Relaxed surfaces of LaEuSb (I4/mmm)

Miller indices refer to the conventional cell with roughly a = 4.7 Å, c = 17.8 Å. A slab's termination, or an adsorbate's site, needn't be the most stable one. Unless it was free, the lattice is the bulk crystal's, which may come from another functional.

A (001) slab (4 Eu, 4 La and 4 Sb atoms, net moment 31.3 μB), relaxed in r2SCAN+rVV10:
12
Lattice="4.6187 0 0 0 4.6187 0 0 0 31.2846" pbc="T T F"
La 0 0 8.001
Sb 2.309 2.309 8.596
Eu 2.309 0 11.102
Eu 0 2.309 11.102
Sb 2.309 2.309 13.536
La 0 0 14.4
La 2.309 2.309 16.884
Sb 0 0 17.749
Eu 2.309 0 20.183
Eu 0 2.309 20.183
Sb 0 0 22.688
La 2.309 2.309 23.284

A (107) slab (10 Eu, 10 La and 10 Sb atoms, net moment 81.5 μB), relaxed in r2SCAN+rVV10 with the first 11 atoms held:
30
Lattice="4.6187 0 0 -2.3093 18.5363 0 0 0 26.8054" pbc="T T F"
La 0 1.608 11.817
Sb 0 17.715 12.205
Eu 2.309 12.494 12.34
Sb 0 7.274 12.476
La 2.309 4.844 12.864
Eu 0 10.481 13.47
La 2.309 16.117 14.077
Sb 0 13.687 14.465
Eu 2.309 8.467 14.6
Sb 0 3.246 14.736
La 2.309 0.816 15.124
Eu 0 2.72 7.661
Sb 0 15.29 8.162
La 2.309 13.054 8.515
Eu 2.309 0.085 8.626
La 0 5.611 9.68
Sb 2.309 3.218 9.964
Eu 2.309 16.571 10.076
Sb 0 11.265 10.182
La 2.309 8.873 10.705
Eu 0 14.484 11.286
Eu 0 6.476 15.653
La 2.309 12.168 16.383
Sb 0 9.679 16.772
Eu 2.309 4.399 16.85
Sb 2.309 17.73 16.902
La 0 15.526 17.182
Eu 0 2.143 18.166
La 2.309 7.837 18.42
Sb 0 5.551 18.776
